Relaxed crystal structures

Mn3Cu (P4/nmm), relaxed in r2SCAN:
{"group": "P4/nmm", "origin": 2, "cell": {"a": 3.07, "c": 11.839}, "sites": [["Cu", "2c", 0.25, 0.25, 0.0538], ["Mn", "2c", 0.25, 0.25, 0.83], ["Mn", "2c", 0.25, 0.25, 0.2958], ["Mn", "2c", 0.25, 0.25, 0.5687]]}

Mn3N (Cmcm), relaxed in r2SCAN:
{"group": "Cmcm", "cell": {"a": 3.94, "b": 11.994, "c": 4.06}, "sites": [["Mn", "4c", 0, 0.2516, 0.25], ["Mn", "4c", 0, 0.9133, 0.25], ["Mn", "4c", 0, 0.5935, 0.25], ["N", "4c", 0, 0.0914, 0.25]]}

Mn3N (Pmma), relaxed in r2SCAN:
{"group": "Pmma", "cell": {"a": 4.08, "b": 3.906, "c": 12.232}, "sites": [["Mn", "2e", 0.25, 0, 0.915], ["Mn", "2f", 0.25, 0.5, 0.0847], ["Mn", "2e", 0.25, 0, 0.2575], ["Mn", "2f", 0.25, 0.5, 0.7422], ["Mn", "2e", 0.25, 0, 0.5787], ["Mn", "2f", 0.25, 0.5, 0.4233], ["N", "2e", 0.25, 0, 0.0819], ["N", "2e", 0.25, 0, 0.7466]]}

Mn3Si (P42/n), relaxed in r2SCAN:
{"group": "P4_2/n", "origin": 2, "cell": {"a": 9.567, "c": 4.833}, "sites": [["Mn", "8g", 0.0325, 0.5787, 0.2604], ["Mn", "8g", 0.1037, 0.2155, 0.4744], ["Mn", "8g", 0.1445, 0.6687, 0.7727], ["Si", "8g", 0.0481, 0.2041, 0.9785]]}

Mn3Ge (P42/n), relaxed in r2SCAN:
{"group": "P4_2/n", "origin": 2, "cell": {"a": 9.826, "c": 4.928}, "sites": [["Mn", "8g", 0.0352, 0.5701, 0.2472], ["Mn", "8g", 0.0989, 0.2208, 0.4642], ["Mn", "8g", 0.1438, 0.672, 0.7697], ["Ge", "8g", 0.05, 0.2076, 0.9608]]}
